Relaxed point defects in InAs (P63mc)

Each is one defect in a periodic cell, named by the atoms that it adds and removes. Nearby atoms may have rearranged, and its site needn't be the most stable one. Unless it was free, the lattice is the bulk crystal's, which may come from another functional.

As in place of one In atom (As49In47, charge +2), relaxed in r2SCAN+rVV10:
96
Lattice="0 0 14.1072 12.8728 7.4321 0 0 14.8642 0" pbc="T T T"
As 0.005 2.475 0.004
In 4.295 2.547 0.049
In 2.208 6.159 0.042
In 6.465 6.203 0.032
In 4.292 9.91 0.01
In 8.586 9.969 0.043
In 2.081 13.595 0.047
In 6.41 13.635 0.033
In 10.673 13.577 0.049
In 8.587 17.332 0.016
In 12.87 17.309 0.033
In 10.784 21.024 0.047
As 12.868 9.908 2.507
As 4.291 9.911 2.645
As 4.317 2.493 2.666
As 2.175 6.209 2.661
As 6.432 6.189 2.663
As 0.001 9.915 2.664
As 8.552 9.926 2.663
As 2.144 13.594 2.665
As 6.443 13.622 2.664
As 10.701 13.638 2.665
As 8.583 17.338 2.651
As 10.727 21.022 2.665
In 0 5.006 3.464
In 10.669 8.639 3.467
In 2.183 16.075 3.465
In 4.294 4.958 3.579
In 2.143 8.692 3.551
In 6.409 8.658 3.551
In 4.305 12.373 3.553
In 8.57 12.389 3.581
In 6.451 16.09 3.554
In 10.724 16.122 3.554
In 8.557 19.802 3.554
In 12.868 19.808 3.583
As 2.13 1.238 6.111
As 10.731 8.669 6.113
As 12.87 12.367 6.11
As 4.293 4.953 6.207
As 2.146 8.658 6.185
As 6.434 8.671 6.186
As 4.277 12.38 6.187
As 8.571 12.38 6.21
As 6.429 16.102 6.188
As 10.719 16.087 6.189
As 8.585 19.809 6.189
As 12.867 19.806 6.211
In 12.87 9.902 6.991
In 4.273 2.466 7.052
In 2.132 6.177 7.05
In 6.451 6.195 7.066
In 10.726 6.204 7.057
In 4.289 9.903 7.078
In 8.596 9.894 7.055
In 2.14 13.637 7.055
In 6.42 13.626 7.067
In 10.74 13.604 7.054
In 8.581 17.333 7.079
In 12.871 17.318 7.067
As 12.871 9.908 9.636
As 2.128 6.189 9.709
As 6.442 6.193 9.704
As 10.721 6.208 9.712
As 0.001 9.909 9.705
As 4.293 9.911 9.722
As 8.595 9.893 9.713
As 2.152 13.646 9.713
As 6.438 13.624 9.705
As 10.747 13.62 9.711
As 4.282 17.329 9.708
As 8.584 17.338 9.724
In 2.106 1.263 10.563
In 4.285 4.953 10.55
In 8.575 4.954 10.597
In 2.136 8.67 10.591
In 6.434 8.662 10.595
In 10.758 8.686 10.568
In 12.869 12.343 10.564
In 4.29 12.392 10.593
In 8.582 12.381 10.555
In 6.431 16.095 10.593
In 10.731 16.101 10.595
In 12.869 19.822 10.555
As 4.326 4.974 13.196
As 8.61 4.975 13.238
As 2.131 8.628 13.233
As 6.474 8.677 13.236
As 4.251 12.419 13.234
As 8.543 12.401 13.2
As 10.737 16.047 13.236
As 6.391 16.11 13.236
As 12.869 19.774 13.2
As 2.03 1.309 13.283
As 0.004 4.817 13.283
As 10.836 8.728 13.282

One As vacancy (As47In48, charge +3), relaxed in r2SCAN+rVV10:
95
Lattice="0 0 14.1072 12.8728 7.4321 0 0 14.8642 0" pbc="T T T"
As 4.35 2.542 2.595
As 2.23 6.211 2.595
As 6.466 6.21 2.633
As 0.021 9.91 2.63
As 4.306 9.927 2.608
As 8.561 9.982 2.593
As 2.135 13.579 2.596
As 6.445 13.641 2.63
As 10.677 13.639 2.596
As 8.602 17.343 2.604
As 10.777 21.001 2.594
In 2.173 8.709 3.529
In 6.418 8.681 3.524
In 4.323 12.375 3.534
In 6.483 16.106 3.533
In 10.733 16.139 3.531
In 8.58 19.797 3.525
In 4.346 4.989 3.594
In 0.022 12.35 3.595
In 8.557 12.424 3.596
In 0.018 5.486 3.681
In 10.274 8.409 3.688
In 2.611 15.859 3.681
As 4.296 4.957 6.2
As 10.69 8.65 6.227
As 2.137 8.667 6.152
As 6.419 8.667 6.15
As 4.283 12.375 6.156
As 8.564 12.387 6.2
As 12.867 12.406 6.213
As 2.159 16.087 6.214
As 6.431 16.094 6.157
As 10.713 16.103 6.155
As 8.568 19.808 6.151
As 12.866 19.801 6.199
In 4.279 9.9 7.045
In 12.863 9.905 7.026
In 8.571 17.336 7.048
In 2.176 6.217 7.077
In 6.45 6.202 7.055
In 8.525 9.92 7.08
In 2.145 13.579 7.077
In 6.411 13.626 7.057
In 10.687 13.648 7.075
In 12.866 17.314 7.054
In 4.328 17.354 7.076
In 10.711 21 7.077
As 0.014 2.481 9.67
As 2.177 6.21 9.7
As 6.465 6.204 9.681
As 0.021 9.906 9.681
As 4.308 9.912 9.676
As 8.578 9.924 9.703
As 2.168 13.615 9.702
As 6.446 13.636 9.684
As 10.733 13.643 9.699
As 8.599 17.348 9.677
As 4.325 17.354 9.7
As 10.743 21.04 9.7
In 0.014 4.983 10.524
In 10.712 8.658 10.515
In 2.181 16.096 10.526
In 4.321 4.969 10.556
In 2.163 8.689 10.566
In 6.433 8.67 10.565
In 0.018 12.374 10.56
In 4.317 12.378 10.562
In 8.582 12.405 10.561
In 6.463 16.103 10.563
In 10.74 16.124 10.56
In 8.585 19.813 10.565
As 8.559 4.942 13.203
As 4.307 4.962 13.197
As 10.65 8.623 13.196
As 2.134 8.679 13.203
As 6.413 8.654 13.203
As 4.297 12.373 13.2
As 8.554 12.393 13.202
As 12.866 12.449 13.204
As 2.2 16.063 13.206
As 6.438 16.085 13.201
As 10.722 16.111 13.198
As 12.866 19.789 13.201
In 12.86 9.898 13.52
In 4.331 2.5 14.056
In 2.186 6.212 14.053
In 6.443 6.194 14.103
In 4.284 9.902 14.081
In 8.531 9.926 14.053
In 2.142 13.569 14.056
In 6.418 13.624 14.101
In 10.68 13.644 14.055
In 8.575 17.333 14.073
In 12.865 17.322 14.101
In 10.721 21 14.055

One interstitial In atom (As48In49, charge +2, atomic moments summing to 0.6 μB), loosely relaxed in r2SCAN+rVV10:
97
Lattice="0 0 14.1072 12.8728 7.4321 0 0 14.8642 0" pbc="T T T"
In 6.369 6.193 0
In 4.303 9.855 0
In 10.678 13.669 0.001
In 12.865 7.45 1.246
As 0.006 2.501 2.619
As 4.323 2.502 2.621
As 2.167 6.204 2.625
As 6.433 6.223 2.627
As 10.715 6.191 2.638
As 0.007 9.886 2.621
As 4.288 9.911 2.626
As 8.56 9.935 2.621
As 2.156 13.635 2.618
As 6.449 13.649 2.624
As 10.718 13.633 2.629
As 8.597 17.337 2.625
In 8.506 4.922 3.544
In 0.003 5.041 3.542
In 4.3 4.966 3.528
In 2.148 8.674 3.531
In 6.431 8.69 3.533
In 4.354 12.363 3.54
In 8.575 12.398 3.531
In 6.444 16.118 3.528
In 10.732 16.104 3.531
In 2.217 1.292 3.583
In 10.658 8.724 3.587
In 0.003 12.312 3.584
As 2.128 1.232 6.195
As 4.274 4.94 6.152
As 8.563 4.947 6.169
As 2.125 8.67 6.155
As 6.425 8.667 6.157
As 10.709 8.665 6.199
As 4.274 12.383 6.164
As 8.567 12.372 6.155
As 12.857 12.381 6.165
As 6.412 16.099 6.153
As 10.714 16.101 6.155
As 12.857 19.807 6.197
In 2.144 6.194 7.027
In 6.409 6.191 7.031
In 4.277 9.893 7.031
In 6.434 13.625 7.028
In 10.703 13.626 7.029
In 8.564 17.322 7.032
In 4.283 2.474 7.061
In 10.706 6.181 7.059
In 8.557 9.907 7.066
In 12.857 9.912 7.062
In 2.136 13.614 7.062
In 12.858 17.322 7.064
As 0.005 2.49 9.701
As 4.301 2.488 9.697
As 2.166 6.213 9.661
As 6.429 6.209 9.665
As 10.732 6.201 9.698
As 0.007 9.915 9.7
As 4.3 9.906 9.664
As 8.589 9.917 9.703
As 2.151 13.633 9.701
As 6.46 13.64 9.661
As 10.721 13.644 9.663
As 8.586 17.337 9.665
In 0.004 4.991 10.494
In 8.562 4.952 10.498
In 4.317 12.385 10.496
In 2.151 1.251 10.56
In 4.29 4.967 10.559
In 2.154 8.681 10.559
In 6.437 8.675 10.559
In 10.729 8.677 10.571
In 0 12.39 10.567
In 8.589 12.398 10.56
In 6.44 16.106 10.558
In 10.724 16.112 10.558
As 8.421 4.868 13.141
As 4.429 12.297 13.14
As 12.859 12.569 13.138
As 2.109 1.224 13.226
As 4.252 4.935 13.199
As 6.441 8.646 13.198
As 10.742 8.646 13.238
As 2.136 8.697 13.198
As 8.598 12.364 13.199
As 6.4 16.079 13.198
As 10.703 16.125 13.197
As 12.858 19.836 13.232
In 12.863 10.146 13.972
In 2.327 13.506 13.977
In 10.522 20.927 14.003
In 2.173 6.239 14.104
In 8.574 9.893 14.097
In 6.486 13.624 14.103
In 4.276 17.331 14.098
In 8.543 17.29 14.105
In 12.856 17.335 14.097
